Relaxed surfaces of LaIr2As2 (P4/nmm)

Miller indices refer to the conventional cell with roughly a = 4.3 Å, c = 9.9 Å. A slab's termination, or an adsorbate's site, needn't be the most stable one. Unless it was free, the lattice is the bulk crystal's, which may come from another functional.

A (112) slab (12 As, 12 Ir and 6 La atoms), relaxed in RPBE:
30
Lattice="6.1638 0 0 0 11.8872 0 0 0 22.3029" pbc="T T F"
As 1.586 1.201 8.119
As 4.578 1.201 8.119
Ir 0 3.145 8.144
As 0 9.113 8.065
La 3.082 4.171 8.519
La 3.082 10.204 8.667
Ir 1.445 7.304 8.9
Ir 4.718 7.304 8.9
As 0 5.3 9.135
Ir 0 11.347 9.163
Ir 3.082 1.345 10.248
As 3.082 7.563 10.674
La 0 2.406 10.908
Ir 1.584 5.495 11.151
Ir 4.58 5.495 11.151
As 1.536 11.439 11.151
As 4.627 11.439 11.151
La 0 8.584 11.394
As 3.082 3.427 11.629
Ir 3.082 9.646 12.055
Ir 0 11.53 13.14
As 0 5.69 13.168
Ir 1.445 3.686 13.403
Ir 4.718 3.686 13.403
La 3.082 0.786 13.635
La 3.082 6.819 13.784
As 0 1.877 14.238
Ir 0 7.845 14.159
As 1.586 9.789 14.184
As 4.578 9.789 14.184

A (112) slab with N added as an adsorbate (12 As, 12 Ir, 6 La and 1 N atoms), relaxed in RPBE with the first 18 atoms held:
31
Lattice="6.1638 0 0 0 11.8872 0 0 0 22.3029" pbc="T T F"
As 0 9.113 6.815
As 1.586 1.201 6.869
As 4.578 1.201 6.869
Ir 0 3.145 6.894
La 3.082 4.171 7.269
La 3.082 10.204 7.417
Ir 1.445 7.304 7.65
Ir 4.718 7.304 7.65
As 0 5.3 7.885
Ir 0 11.347 7.913
Ir 3.082 1.345 8.998
As 3.082 7.563 9.424
La 0 2.406 9.658
Ir 1.584 5.495 9.901
Ir 4.58 5.495 9.901
As 1.536 11.439 9.901
As 4.627 11.439 9.901
La 0 8.584 10.144
As 3.082 3.448 10.297
Ir 3.082 9.672 10.826
As 0 5.824 11.922
Ir 6.163 11.595 11.874
Ir 1.491 3.87 12.257
Ir 4.675 3.871 12.259
La 3.08 0.812 12.36
La 3.078 6.856 12.677
As 0.001 1.99 12.884
Ir 0.003 7.965 12.923
As 1.584 9.885 12.956
As 4.583 9.883 12.956
N 3.083 4.443 13.187

A (112) slab with N added as an adsorbate (12 As, 12 Ir, 6 La and 1 N atoms), relaxed in RPBE with the first 18 atoms held:
31
Lattice="6.1638 0 0 0 11.8872 0 0 0 22.3029" pbc="T T F"
As 0 9.113 6.815
As 1.586 1.201 6.869
As 4.578 1.201 6.869
Ir 0 3.145 6.894
La 3.082 4.171 7.269
La 3.082 10.204 7.417
Ir 1.445 7.304 7.65
Ir 4.718 7.304 7.65
As 0 5.3 7.885
Ir 0 11.347 7.913
Ir 3.082 1.345 8.998
As 3.082 7.563 9.424
La 0 2.406 9.658
Ir 1.584 5.495 9.901
Ir 4.58 5.495 9.901
As 1.536 11.439 9.901
As 4.627 11.439 9.901
La 0 8.584 10.144
As 3.052 3.45 10.389
Ir 3.092 9.633 10.799
As 6.123 5.703 11.911
Ir 0.011 11.458 11.886
Ir 1.286 3.628 12.086
Ir 4.595 3.789 12.214
La 3.169 0.772 12.478
La 3.102 6.729 12.539
Ir 0.026 7.846 12.91
As 1.632 9.75 12.939
As 4.584 9.737 12.959
As 0.252 1.673 13.2
N 4.682 2.317 13.492

A (112) slab with O added as an adsorbate (12 As, 12 Ir, 6 La and 1 O atoms), relaxed in RPBE with the first 18 atoms held:
31
Lattice="6.1638 0 0 0 11.8872 0 0 0 22.3029" pbc="T T F"
As 0 9.113 6.815
As 1.586 1.201 6.869
As 4.578 1.201 6.869
Ir 0 3.145 6.894
La 3.082 4.171 7.269
La 3.082 10.204 7.417
Ir 1.445 7.304 7.65
Ir 4.718 7.304 7.65
As 0 5.3 7.885
Ir 0 11.347 7.913
Ir 3.082 1.345 8.998
As 3.082 7.563 9.424
La 0 2.406 9.658
Ir 1.584 5.495 9.901
Ir 4.58 5.495 9.901
As 1.536 11.439 9.901
As 4.627 11.439 9.901
La 0 8.584 10.144
As 3.078 3.425 10.375
Ir 3.096 9.646 10.804
As 0.01 5.725 11.86
Ir 6.163 11.548 11.881
Ir 1.428 3.69 12.137
Ir 4.732 3.688 12.128
La 3.042 0.79 12.406
La 3.011 6.688 12.832
As 1.46 9.662 12.843
As 4.618 9.85 12.832
As 6.154 1.881 12.982
Ir 6.004 7.772 13.201
O 4.515 6.948 14.258

A (112) slab with O added as an adsorbate (12 As, 12 Ir, 6 La and 1 O atoms), relaxed in RPBE with the first 18 atoms held:
31
Lattice="6.1638 0 0 0 11.8872 0 0 0 22.3029" pbc="T T F"
As 0 9.113 6.815
As 1.586 1.201 6.869
As 4.578 1.201 6.869
Ir 0 3.145 6.894
La 3.082 4.171 7.269
La 3.082 10.204 7.417
Ir 1.445 7.304 7.65
Ir 4.718 7.304 7.65
As 0 5.3 7.885
Ir 0 11.347 7.913
Ir 3.082 1.345 8.998
As 3.082 7.563 9.424
La 0 2.406 9.658
Ir 1.584 5.495 9.901
Ir 4.58 5.495 9.901
As 1.536 11.439 9.901
As 4.627 11.439 9.901
La 0 8.584 10.144
As 3.082 3.431 10.391
Ir 3.082 9.664 10.809
As 0 5.759 11.885
Ir 0 11.52 11.878
Ir 1.358 3.715 12.244
Ir 4.806 3.715 12.244
La 3.082 0.767 12.367
La 3.082 6.712 12.703
Ir 0 7.895 12.903
As 1.6 9.802 12.943
As 4.563 9.802 12.943
As 0 1.838 12.964
O 3.082 4.537 13.186
